Relaxed structures from a DFT study of interstitial H in amorphous InGaZnO4 (cooled at 3 K/ps)

They can include metastable forms and reference structures, such as a clean host or a free molecule. Learned potentials proposed many of the starting structures, and made any amorphous part.

A periodic cell (Ga24HIn24O96Zn24, charge +1), relaxed in HSE06:
169
Lattice="12.7568 0 0 0 12.7568 0 0 0 12.7568" pbc="T T T"
Zn 2.552 10.666 0.133
O 9.607 1.12 0.22
O 12.383 8.272 0.168
O 4.875 3.93 0.331
Ga 8.572 9.033 0.432
O 4.788 10.359 0.363
O 9.854 10.49 0.425
O 5.161 7.351 0.502
O 2.489 8.646 0.452
O 5.125 0.745 0.733
O 1.631 5.449 0.66
O 9.525 7.454 0.665
Zn 12.523 4.742 0.98
Ga 4.222 8.745 1.101
Zn 5.216 5.619 1.224
In 11.872 10.149 1.19
O 11.766 2.982 1.33
Ga 8.386 4.339 1.298
In 6.215 11.679 1.288
Zn 5.715 2.53 1.41
O 2.562 2.328 1.524
In 1.136 7.428 1.541
Zn 12.451 1.02 1.618
O 7.091 5.52 1.754
O 2.419 11.815 1.782
O 7.597 2.744 1.912
O 7.686 9.689 1.927
Zn 8.91 1.245 1.993
Zn 2.519 4.295 2.04
O 12.18 6.196 2.23
O 11.477 12.067 2.199
O 7.869 12.428 2.411
O 9.73 4.783 2.465
In 3.6 0.74 2.563
O 0.542 9.275 2.608
In 9.331 10.951 2.649
In 10.236 6.898 2.675
O 10.635 9.237 2.795
O 4.141 5.24 2.886
O 3.812 8.986 2.93
O 5.068 12.037 3.063
O 4.963 2.315 3.205
In 11.073 3.304 3.306
O 2.04 6.815 3.324
In 1.952 10.591 3.36
O 12.571 1.409 3.547
Ga 7.082 6.05 3.516
O 1.302 3.892 3.557
O 9.566 1.962 3.747
Ga 3.878 7.148 3.676
O 8.492 7.21 3.749
O 5.785 7.337 3.696
Zn 7.25 8.76 3.686
Zn 7.678 2.788 3.931
Ga 4.774 3.907 4.024
Zn 4.786 10.32 4.047
Ga 12.025 9.266 4.064
Zn 6.722 12.4 4.081
Ga 11.733 12.473 4.116
In 0.481 5.721 4.275
O 6.597 4.414 4.405
O 2.578 0.949 4.475
Ga 1.258 2.29 4.46
O 6.65 10.438 4.523
O 0.123 11.009 4.518
O 9.929 11.766 4.478
O 11.975 7.398 4.552
O 11.609 4.486 4.862
O 7.339 1.195 5.024
O 3.121 10.666 5.086
O 3.623 3.923 5.457
O 3.668 7.135 5.519
In 9.357 0.822 5.664
O 11.148 9.455 5.732
O 11.415 0.589 5.815
Zn 10.302 4.761 6.205
Ga 3.083 5.544 6.209
Ga 11.176 7.67 6.183
In 3.004 12.498 6.205
O 0.86 2.519 6.274
O 8.755 3.458 6.325
O 9.738 6.591 6.348
O 8.272 9.177 6.35
Zn 9.646 10.599 6.279
Zn 6.999 4.421 6.429
O 1.265 5.658 6.473
O 5.227 12.23 6.497
Zn 6.293 1.135 6.61
O 6.937 6.299 6.655
O 1.11 8.906 6.654
In 6.657 10.456 6.675
O 5.178 9.05 6.819
In 3.141 9.176 6.763
O 8.27 12.031 6.79
Zn 5.276 7.159 6.871
In 12.691 10.56 6.87
Ga 12.713 1.067 6.995
Ga 8.262 7.474 6.994
O 1.05 12.328 6.98
Zn 3.877 2.842 7.077
O 5.871 2.989 7.196
Zn 0.715 4.025 7.573
O 4.316 5.545 7.581
O 10.902 11.066 7.816
O 3.483 1.061 7.895
O 11.76 7.535 7.893
O 9.847 1.333 8.03
Ga 9.314 3.104 8.061
O 10.805 4.166 8.104
O 3.222 10.98 8.103
In 0.966 7.179 8.157
O 2.927 7.772 8.34
O 2.568 3.568 8.46
O 6.559 0.919 8.648
In 4.928 12.21 8.629
O 12.682 1.617 8.758
O 8.489 7.798 8.802
In 8.319 12.442 8.828
O 6.711 10.835 8.933
Ga 6.391 2.724 9.037
Ga 3.752 4.881 9.142
Zn 10.337 7.526 9.132
O 0.356 5.122 9.224
O 8.02 3.574 9.286
O 0.277 10.313 9.301
In 2.083 1.717 9.4
Ga 1.999 11.037 9.444
Ga 10.951 1.29 9.633
Ga 11.083 10.615 9.573
Zn 8.037 9.369 9.714
O 5.025 3.724 9.787
Ga 11.437 4.588 9.859
O 9.253 10.888 10.031
O 10.122 5.933 10.31
O 1.633 12.635 10.261
O 9.074 0.847 10.407
O 1.187 7.439 10.407
In 3.301 7.998 10.359
O 5.221 8.567 10.516
O 11.092 8.853 10.508
O 11.056 2.89 10.6
O 3.344 5.812 10.638
O 11.403 12.383 10.581
Zn 8.454 5.009 10.67
O 4.809 12.145 10.674
O 2.506 9.974 10.888
H 2.62 3.49 11.105
In 0.429 9.167 11.162
In 5.864 10.4 11.214
O 3.391 1.673 11.273
O 6.37 2.224 11.287
O 1.674 3.376 11.287
In 1.318 5.516 11.261
O 6.73 5.515 11.295
Ga 5.661 4.048 11.487
Ga 0.257 12.462 11.457
Zn 6.272 7.345 11.636
Ga 5.027 0.916 11.663
Zn 8.265 2.081 11.67
O 7.587 8.885 11.65
O 12.05 5.291 11.869
In 9.273 12.057 11.88
In 10.927 7.076 11.97
O 7.204 11.734 12.199
O 8.919 3.867 12.343
O 0.392 10.906 12.43
Zn 10.692 2.806 12.491
O 0.54 1.054 12.637
Ga 2.127 2.003 12.58

A periodic cell (Ga24HIn24O96Zn24, charge -1), relaxed in r2SCAN:
169
Lattice="12.7568 0 0 0 12.7568 0 0 0 12.7568" pbc="T T T"
O 9.628 1.145 0.217
O 12.407 8.294 0.186
O 2.576 8.603 0.315
O 4.932 10.289 0.284
O 4.905 3.936 0.355
Ga 8.587 9.01 0.428
O 9.869 10.453 0.394
O 5.25 7.319 0.468
O 1.687 5.433 0.633
O 5.217 0.786 0.723
O 9.544 7.429 0.674
Zn 12.582 4.739 0.953
Ga 4.293 8.718 1.043
Zn 5.281 5.618 1.231
In 11.87 10.191 1.196
O 11.832 2.994 1.339
Ga 8.45 4.356 1.313
In 6.241 11.671 1.266
Zn 5.811 2.556 1.395
O 2.537 2.382 1.469
In 1.197 7.485 1.508
O 2.832 11.721 1.553
Zn 12.702 1.01 1.738
O 7.141 5.52 1.795
O 7.672 2.741 1.905
O 7.697 9.675 1.928
Zn 9.004 1.221 2.016
Zn 2.567 4.315 2.025
O 12.238 6.21 2.195
O 11.253 12.088 2.264
In 3.645 0.787 2.435
O 7.881 12.445 2.402
O 9.764 4.804 2.516
O 0.594 9.394 2.611
H 0.907 12.56 2.573
In 10.298 6.93 2.699
In 9.328 10.949 2.685
O 10.658 9.231 2.801
O 4.184 5.265 2.884
O 3.964 8.9 2.853
O 5.109 12.101 3.056
O 4.989 2.349 3.165
In 11.104 3.305 3.323
O 2.076 6.835 3.283
In 1.766 11.051 3.254
O 12.464 1.546 3.644
O 1.367 3.915 3.564
Ga 7.16 6.043 3.565
Ga 3.928 7.157 3.65
Zn 7.231 8.769 3.716
O 9.565 1.965 3.78
O 8.538 7.249 3.77
O 5.85 7.294 3.823
Zn 7.698 2.78 3.917
Zn 4.698 10.37 3.93
Ga 4.804 3.921 4.021
Ga 12.06 9.296 4.071
Zn 6.744 12.408 4.078
Ga 11.619 12.532 4.142
In 0.525 5.747 4.252
O 2.595 0.975 4.43
O 6.638 4.393 4.418
Ga 1.274 2.316 4.466
O 11.986 7.412 4.52
O 6.587 10.447 4.5
O 12.748 11.064 4.597
O 9.829 11.787 4.566
O 11.649 4.521 4.88
O 7.31 1.213 5.032
O 3.033 10.729 4.967
O 3.662 3.938 5.463
O 3.647 7.163 5.495
O 11.085 9.434 5.722
In 9.318 0.881 5.75
O 11.383 0.611 5.865
Zn 10.334 4.751 6.212
Ga 3.103 5.559 6.22
Ga 11.186 7.66 6.166
In 2.99 12.52 6.192
O 0.889 2.529 6.285
O 8.776 3.445 6.328
O 9.744 6.577 6.329
O 8.225 9.185 6.335
Zn 9.604 10.613 6.274
Zn 7.006 4.409 6.441
O 1.277 5.685 6.441
O 5.192 12.26 6.506
Zn 6.267 1.148 6.617
O 6.956 6.293 6.611
O 1.048 8.9 6.591
In 3.082 9.179 6.674
In 6.604 10.487 6.656
Zn 5.31 7.202 6.764
O 5.128 9.078 6.789
In 12.642 10.578 6.841
O 8.203 12.035 6.819
Ga 12.718 1.087 7.011
Ga 8.273 7.478 6.965
O 1.037 12.337 6.991
Zn 3.874 2.827 7.077
O 5.88 2.999 7.21
Zn 0.708 4.053 7.531
O 4.368 5.623 7.564
O 10.857 11.082 7.819
O 3.434 1.104 7.936
O 11.746 7.545 7.889
O 9.789 1.339 8.027
O 3.195 10.997 8.049
Ga 9.324 3.132 8.086
O 10.816 4.189 8.114
In 0.953 7.175 8.189
O 2.892 7.832 8.334
O 2.589 3.671 8.376
In 4.857 12.264 8.65
O 6.534 0.92 8.662
O 12.621 1.654 8.752
O 8.487 7.774 8.784
In 8.288 12.435 8.859
O 6.691 10.826 8.96
Ga 6.408 2.722 9.07
Ga 3.79 4.92 9.113
Zn 10.337 7.516 9.136
O 0.358 5.147 9.163
O 8.024 3.609 9.29
O 0.267 10.306 9.263
Ga 1.954 11.114 9.379
In 2.053 1.923 9.537
Ga 10.936 1.291 9.634
Ga 11.09 10.617 9.574
Zn 8.082 9.353 9.693
O 5.032 3.738 9.76
Ga 11.473 4.591 9.895
O 9.257 10.877 10.035
O 1.615 12.7 10.224
O 10.127 5.938 10.312
O 9.07 0.858 10.415
In 3.299 8.009 10.377
O 1.199 7.391 10.451
O 5.243 8.557 10.469
O 11.107 8.844 10.5
O 10.981 2.903 10.593
O 3.434 5.832 10.637
O 11.408 12.384 10.593
Zn 8.48 5 10.707
O 4.795 12.153 10.702
O 2.511 10.034 10.823
O 1.375 3.257 11.142
In 5.942 10.408 11.139
In 1.424 5.353 11.216
In 0.459 9.168 11.162
O 3.434 1.754 11.293
O 6.399 2.251 11.258
O 6.744 5.498 11.296
Ga 5.614 4.065 11.473
Ga 0.286 12.5 11.479
Zn 6.296 7.335 11.572
O 7.634 8.853 11.62
Ga 5.026 0.949 11.662
Zn 8.291 2.102 11.709
O 12.091 5.283 11.832
In 9.326 12.065 11.893
In 10.973 7.067 11.98
O 7.251 11.756 12.169
O 8.979 3.887 12.361
O 0.376 10.915 12.415
Ga 2.075 2.202 12.482
Zn 10.788 2.774 12.503
O 0.558 1.064 12.673
Zn 2.73 10.673 12.724

A periodic cell (Ga24HIn24O96Zn24, charge -1), relaxed in HSE06:
169
Lattice="12.7568 0 0 0 12.7568 0 0 0 12.7568" pbc="T T T"
Zn 2.699 10.659 0.005
O 9.614 1.132 0.208
O 12.419 8.295 0.182
O 4.932 3.941 0.338
O 4.942 10.295 0.301
O 2.573 8.616 0.357
Ga 8.598 9.021 0.422
O 9.88 10.462 0.386
O 5.238 7.319 0.469
O 1.672 5.44 0.637
O 9.563 7.443 0.646
O 5.213 0.788 0.712
Zn 12.561 4.757 0.952
Ga 4.299 8.723 1.051
Zn 5.281 5.617 1.23
In 11.876 10.178 1.19
O 11.818 3.005 1.338
Ga 8.443 4.337 1.307
In 6.232 11.697 1.257
Zn 5.794 2.556 1.4
O 2.549 2.379 1.463
In 1.197 7.486 1.518
O 2.827 11.722 1.588
Zn 12.686 0.996 1.738
O 7.145 5.509 1.783
O 7.661 2.738 1.918
O 7.737 9.662 1.94
Zn 8.979 1.22 2.009
Zn 2.553 4.315 2.029
O 12.226 6.23 2.201
O 11.274 12.077 2.259
O 7.888 12.423 2.392
In 3.636 0.79 2.451
O 9.769 4.798 2.484
O 0.592 9.404 2.61
In 10.281 6.922 2.661
In 9.347 10.946 2.668
H 0.927 12.585 2.652
O 10.666 9.225 2.787
O 4.183 5.266 2.881
O 3.988 8.891 2.861
O 5.119 12.116 3.045
O 4.972 2.358 3.165
In 11.094 3.303 3.316
O 2.076 6.829 3.282
In 1.751 11.052 3.269
Ga 7.162 6.036 3.545
O 12.454 1.55 3.644
O 1.363 3.918 3.574
Ga 3.931 7.156 3.655
O 8.546 7.228 3.75
Zn 7.226 8.76 3.705
O 9.568 1.963 3.776
O 5.858 7.28 3.813
Zn 7.707 2.777 3.936
Zn 4.686 10.391 3.924
Ga 4.804 3.93 4.02
Ga 12.054 9.287 4.062
Zn 6.761 12.388 4.07
Ga 11.626 12.525 4.136
In 0.519 5.747 4.245
O 2.602 0.996 4.446
O 6.638 4.396 4.414
Ga 1.262 2.316 4.466
O 12.026 7.422 4.54
O 6.571 10.439 4.508
O 9.833 11.777 4.547
O 12.736 11.05 4.597
O 11.631 4.533 4.853
O 7.327 1.194 5.038
O 3.026 10.747 4.97
O 3.676 3.956 5.467
O 3.656 7.166 5.495
In 9.324 0.845 5.737
O 11.086 9.428 5.716
O 11.379 0.601 5.858
Zn 10.33 4.762 6.206
Ga 3.104 5.57 6.216
Ga 11.198 7.66 6.164
In 2.985 12.53 6.196
O 0.864 2.534 6.278
O 8.767 3.472 6.328
O 9.748 6.592 6.328
O 8.208 9.184 6.331
Zn 9.603 10.592 6.277
Zn 7 4.425 6.441
O 1.284 5.689 6.443
O 5.189 12.254 6.518
Zn 6.273 1.139 6.616
O 1.062 8.929 6.625
O 6.947 6.306 6.66
In 3.083 9.202 6.693
In 6.598 10.481 6.655
Zn 5.295 7.207 6.801
O 5.117 9.089 6.816
In 12.643 10.586 6.824
O 8.213 12.022 6.825
Ga 12.713 1.087 7.005
Ga 8.277 7.482 6.971
O 1.031 12.341 6.963
Zn 3.873 2.834 7.078
O 5.879 2.994 7.205
Zn 0.723 4.06 7.531
O 4.339 5.627 7.58
O 10.876 11.054 7.814
O 3.432 1.1 7.93
O 11.764 7.525 7.878
O 9.789 1.341 8.02
Ga 9.321 3.129 8.07
O 10.809 4.185 8.11
O 3.188 11.01 8.067
In 0.961 7.174 8.191
O 2.885 7.841 8.332
O 2.587 3.651 8.39
In 4.856 12.267 8.645
O 6.534 0.918 8.656
O 12.62 1.638 8.747
O 8.519 7.803 8.774
In 8.277 12.428 8.857
O 6.695 10.828 8.966
Ga 6.406 2.721 9.057
Ga 3.781 4.904 9.123
Zn 10.358 7.511 9.131
O 0.357 5.146 9.169
O 8.025 3.593 9.283
O 0.268 10.32 9.299
Ga 1.959 11.109 9.404
In 2.051 1.916 9.544
Ga 10.934 1.291 9.625
Ga 11.101 10.623 9.576
Zn 8.082 9.36 9.704
O 5.04 3.74 9.759
Ga 11.471 4.586 9.884
O 9.27 10.883 10.03
O 1.611 12.701 10.228
O 10.138 5.935 10.312
O 9.069 0.841 10.402
O 1.204 7.396 10.45
In 3.297 8.007 10.358
O 5.226 8.57 10.491
O 11.119 8.839 10.502
O 10.982 2.9 10.587
O 3.408 5.837 10.623
O 11.408 12.393 10.592
Zn 8.487 4.995 10.697
O 4.817 12.162 10.69
O 2.51 10.021 10.837
O 1.388 3.259 11.146
O 6.394 2.246 11.249
In 1.415 5.353 11.222
In 0.464 9.165 11.162
In 5.929 10.412 11.151
O 3.421 1.737 11.29
O 6.75 5.508 11.272
Ga 5.644 4.064 11.464
Ga 0.281 12.497 11.477
Zn 6.29 7.342 11.582
O 7.628 8.864 11.627
Ga 5.019 0.956 11.655
Zn 8.29 2.093 11.682
O 12.092 5.299 11.831
In 9.317 12.061 11.884
In 10.989 7.078 11.964
O 7.255 11.737 12.177
O 8.96 3.871 12.355
O 0.373 10.913 12.415
Ga 2.071 2.193 12.483
Zn 10.775 2.762 12.502
O 0.562 1.051 12.68

A periodic cell (Ga24HIn24O96Zn24, charge -1), relaxed in r2SCAN:
169
Lattice="12.7568 0 0 0 12.7568 0 0 0 12.7568" pbc="T T T"
Zn 2.557 10.717 0.087
O 9.552 1.103 0.192
O 12.393 8.277 0.166
O 4.899 3.973 0.341
O 4.819 10.385 0.335
O 2.507 8.718 0.416
Ga 8.598 9.012 0.416
O 9.878 10.465 0.4
O 5.196 7.393 0.497
O 1.882 5.638 0.584
H 0.991 3.434 0.729
O 9.548 7.43 0.678
O 5.232 0.731 0.752
Zn 12.618 4.597 0.942
Ga 4.234 8.785 1.076
Zn 5.199 5.661 1.218
In 11.897 10.161 1.165
Ga 8.379 4.366 1.301
In 6.28 11.654 1.275
Zn 5.694 2.553 1.394
O 11.488 2.889 1.389
O 2.806 2.313 1.499
In 1.177 7.42 1.483
Zn 12.364 1.056 1.607
O 7.08 5.555 1.749
O 2.452 11.787 1.761
O 7.604 2.748 1.871
Zn 2.513 4.266 1.932
O 7.693 9.705 1.899
Zn 8.951 1.268 1.989
O 12.223 6.083 2.156
O 11.427 12.064 2.204
O 7.897 12.448 2.425
In 3.656 0.716 2.525
O 9.651 4.831 2.557
O 0.553 9.262 2.588
In 9.366 10.972 2.644
In 10.29 6.899 2.7
O 10.646 9.236 2.778
O 4.134 5.258 2.878
O 3.828 8.999 2.918
O 5.1 12.004 3.065
O 5.109 2.305 3.261
O 2.032 6.88 3.334
In 1.992 10.561 3.341
In 10.996 3.337 3.352
O 12.596 1.394 3.537
O 1.362 3.885 3.534
Ga 7.116 6.064 3.523
Ga 3.883 7.145 3.654
O 5.799 7.352 3.706
Zn 7.265 8.776 3.659
O 9.516 1.955 3.771
O 8.507 7.257 3.753
Zn 7.538 2.726 3.867
Ga 4.775 3.919 4.003
Ga 12.042 9.271 4.043
Zn 4.814 10.302 4.065
Zn 6.741 12.391 4.085
Ga 11.744 12.485 4.129
In 0.517 5.705 4.239
Ga 1.29 2.278 4.427
O 6.607 4.432 4.398
O 2.624 0.944 4.462
O 11.921 7.365 4.473
O 6.685 10.43 4.531
O 0.136 11.009 4.5
O 9.937 11.768 4.508
O 11.642 4.481 4.899
O 7.32 1.183 5.037
O 3.144 10.656 5.088
O 3.64 3.924 5.448
O 3.679 7.145 5.502
In 9.354 0.872 5.699
O 11.148 9.443 5.705
O 11.427 0.614 5.814
O 0.896 2.508 6.249
Zn 10.328 4.746 6.236
Ga 3.102 5.544 6.213
Ga 11.191 7.657 6.154
In 3.009 12.507 6.214
O 8.775 3.443 6.332
O 9.755 6.575 6.335
Zn 9.659 10.618 6.263
Zn 7.015 4.402 6.405
O 1.273 5.67 6.424
O 8.299 9.186 6.411
O 5.22 12.238 6.504
Zn 6.266 1.148 6.607
O 6.98 6.29 6.586
O 1.093 8.856 6.566
In 3.13 9.149 6.747
In 6.661 10.467 6.695
Zn 5.328 7.17 6.776
O 5.185 9.051 6.792
O 8.258 12.019 6.784
In 12.704 10.531 6.862
Ga 12.738 1.068 6.999
Ga 8.288 7.464 7
O 1.051 12.311 6.965
Zn 3.873 2.815 7.053
O 5.878 2.997 7.19
Zn 0.725 4.02 7.519
O 4.382 5.601 7.547
O 10.909 11.085 7.797
O 3.459 1.093 7.945
O 11.748 7.594 7.883
O 9.801 1.327 8
Ga 9.31 3.114 8.088
O 10.796 4.181 8.124
O 3.222 10.979 8.078
In 0.947 7.132 8.186
O 2.596 3.663 8.338
O 2.897 7.783 8.347
O 6.557 0.919 8.639
O 12.622 1.637 8.732
In 4.887 12.261 8.651
O 8.479 7.741 8.825
In 8.312 12.436 8.824
O 6.699 10.831 8.957
Ga 6.392 2.717 9.052
Ga 3.784 4.91 9.094
O 0.353 5.151 9.129
Zn 10.346 7.515 9.148
O 0.296 10.289 9.241
O 8.009 3.594 9.294
Ga 1.987 11.093 9.415
Ga 10.948 1.282 9.608
In 2.106 1.918 9.565
Ga 11.106 10.607 9.554
Zn 8.059 9.344 9.707
O 5.004 3.705 9.75
Ga 11.492 4.575 9.889
O 9.265 10.863 9.998
O 1.617 12.691 10.213
O 10.141 5.925 10.321
O 9.068 0.854 10.391
In 3.297 7.994 10.382
O 1.203 7.365 10.453
O 5.232 8.574 10.492
O 11.114 8.854 10.493
O 10.973 2.892 10.575
O 3.461 5.827 10.619
O 11.411 12.372 10.584
Zn 8.457 5.021 10.678
O 4.788 12.177 10.7
O 2.513 10.009 10.852
O 1.385 3.257 11.04
In 0.458 9.145 11.139
In 1.453 5.337 11.247
In 5.881 10.42 11.173
O 6.347 2.238 11.267
O 6.71 5.521 11.251
O 3.361 1.746 11.386
Ga 5.598 4.072 11.457
Ga 0.291 12.513 11.465
Zn 6.274 7.343 11.607
O 7.618 8.848 11.631
Ga 4.955 0.956 11.707
Zn 8.221 2.062 11.691
O 12.105 5.242 11.851
In 9.318 12.043 11.851
In 10.981 7.017 11.999
O 7.255 11.7 12.167
O 8.894 3.89 12.34
O 0.402 10.908 12.39
Zn 10.651 2.802 12.451
Ga 1.976 2.304 12.575
O 0.545 1.033 12.707

A periodic cell (Ga24HIn24O96Zn24, charge -1), relaxed in HSE06:
169
Lattice="12.7568 0 0 0 12.7568 0 0 0 12.7568" pbc="T T T"
Zn 2.532 10.71 0.119
O 9.539 1.095 0.182
O 12.404 8.281 0.161
O 4.919 3.975 0.324
O 2.506 8.728 0.449
Ga 8.61 9.022 0.411
O 4.836 10.384 0.352
O 9.889 10.472 0.387
O 5.181 7.393 0.503
O 1.861 5.646 0.584
O 5.238 0.732 0.739
O 9.569 7.444 0.656
H 1 3.426 0.757
Zn 12.613 4.608 0.933
Ga 4.235 8.79 1.086
Zn 5.191 5.658 1.217
In 11.9 10.153 1.161
Ga 8.365 4.355 1.29
In 6.278 11.674 1.268
Zn 5.677 2.551 1.398
O 11.481 2.889 1.396
O 2.827 2.304 1.493
In 1.177 7.423 1.49
Zn 12.368 1.062 1.612
O 7.077 5.546 1.737
O 2.461 11.783 1.799
O 7.597 2.748 1.88
Zn 2.497 4.26 1.94
O 7.728 9.7 1.907
Zn 8.932 1.267 1.983
O 12.213 6.095 2.161
O 11.426 12.049 2.201
O 7.905 12.43 2.416
In 3.653 0.72 2.545
O 9.647 4.835 2.521
O 0.552 9.265 2.588
In 9.384 10.971 2.628
In 10.281 6.899 2.672
O 10.652 9.232 2.766
O 4.132 5.258 2.879
O 3.833 8.994 2.927
O 5.111 12.023 3.055
O 5.102 2.315 3.266
In 10.964 3.354 3.338
O 2.031 6.868 3.331
In 1.977 10.558 3.357
O 12.61 1.367 3.54
O 1.359 3.883 3.55
Ga 7.114 6.062 3.502
Ga 3.883 7.147 3.658
O 8.512 7.241 3.731
O 5.802 7.344 3.694
Zn 7.263 8.77 3.651
O 9.52 1.954 3.77
Zn 7.536 2.725 3.878
Ga 4.775 3.929 4.005
Ga 12.036 9.263 4.036
Zn 4.799 10.327 4.056
Zn 6.761 12.372 4.08
Ga 11.746 12.475 4.123
In 0.507 5.703 4.228
Ga 1.279 2.272 4.431
O 6.608 4.441 4.396
O 2.634 0.959 4.479
O 11.938 7.369 4.48
O 6.665 10.422 4.538
O 0.129 10.999 4.493
O 9.936 11.758 4.495
O 11.622 4.49 4.871
O 7.335 1.169 5.04
O 3.135 10.67 5.09
O 3.654 3.94 5.454
O 3.685 7.147 5.502
In 9.359 0.839 5.682
O 11.154 9.439 5.699
O 11.419 0.6 5.81
O 0.871 2.506 6.244
Zn 10.325 4.757 6.235
Ga 3.1 5.554 6.207
Ga 11.201 7.659 6.151
In 3.005 12.513 6.222
O 8.768 3.472 6.337
O 9.758 6.591 6.335
Zn 9.657 10.6 6.267
Zn 7.011 4.419 6.408
O 1.276 5.671 6.424
O 8.281 9.185 6.398
O 5.217 12.233 6.516
Zn 6.277 1.137 6.609
O 6.969 6.304 6.636
O 1.104 8.881 6.584
In 6.654 10.462 6.696
Zn 5.311 7.176 6.809
O 5.172 9.061 6.824
In 3.128 9.172 6.76
O 8.264 12.013 6.789
In 12.704 10.535 6.854
O 1.043 12.311 6.939
Ga 12.73 1.064 6.994
Ga 8.291 7.472 7.004
Zn 3.875 2.82 7.059
O 5.88 2.991 7.187
Zn 0.74 4.022 7.519
O 4.35 5.606 7.562
O 10.921 11.057 7.795
O 3.459 1.087 7.942
O 11.767 7.573 7.871
O 9.799 1.33 7.997
Ga 9.309 3.112 8.076
O 10.792 4.179 8.124
O 3.215 10.991 8.092
In 0.953 7.126 8.189
O 2.885 7.797 8.344
O 2.595 3.642 8.354
O 6.557 0.917 8.637
In 4.889 12.26 8.648
O 12.619 1.621 8.728
O 8.512 7.772 8.815
In 8.305 12.431 8.821
Ga 6.391 2.716 9.041
O 6.704 10.835 8.953
Ga 3.775 4.896 9.104
O 0.353 5.15 9.134
Zn 10.368 7.514 9.145
O 8.011 3.581 9.289
O 0.295 10.303 9.264
Ga 1.988 11.091 9.433
Ga 10.946 1.282 9.602
In 2.105 1.912 9.577
Ga 11.114 10.614 9.558
O 5.018 3.715 9.749
Zn 8.059 9.352 9.719
Ga 11.491 4.572 9.882
O 9.275 10.872 9.996
O 1.612 12.692 10.216
O 10.153 5.926 10.324
O 9.068 0.838 10.38
In 3.294 7.995 10.362
O 1.205 7.371 10.451
O 5.215 8.586 10.513
O 11.127 8.853 10.494
O 10.979 2.889 10.573
O 3.436 5.837 10.604
O 11.413 12.378 10.584
Zn 8.463 5.017 10.669
O 4.81 12.178 10.69
O 2.507 9.996 10.858
O 1.411 3.264 11.05
In 0.462 9.146 11.137
O 6.718 5.529 11.24
In 5.872 10.421 11.189
O 6.343 2.234 11.255
In 1.448 5.341 11.253
O 3.356 1.726 11.38
Ga 5.627 4.071 11.449
Ga 0.287 12.512 11.466
Zn 6.266 7.35 11.62
O 7.614 8.855 11.638
Ga 4.954 0.958 11.699
Zn 8.22 2.055 11.665
O 12.107 5.254 11.85
In 9.31 12.04 11.844
In 10.998 7.027 11.988
O 7.259 11.681 12.174
O 8.88 3.876 12.334
O 0.402 10.909 12.393
Zn 10.639 2.793 12.453
Ga 1.982 2.297 12.578
O 0.552 1.027 12.709
